Relaxed crystal structures

BaNiP2 (Cmcm), relaxed in r2SCAN:
{"group": "Cmcm", "cell": {"a": 7.802, "b": 11.475, "c": 5.603}, "sites": [["Ba", "4c", 0, 0.7574, 0.25], ["Ni", "4a", 0, 0, 0], ["P", "8g", 0.1398, 0.1153, 0.25]]}
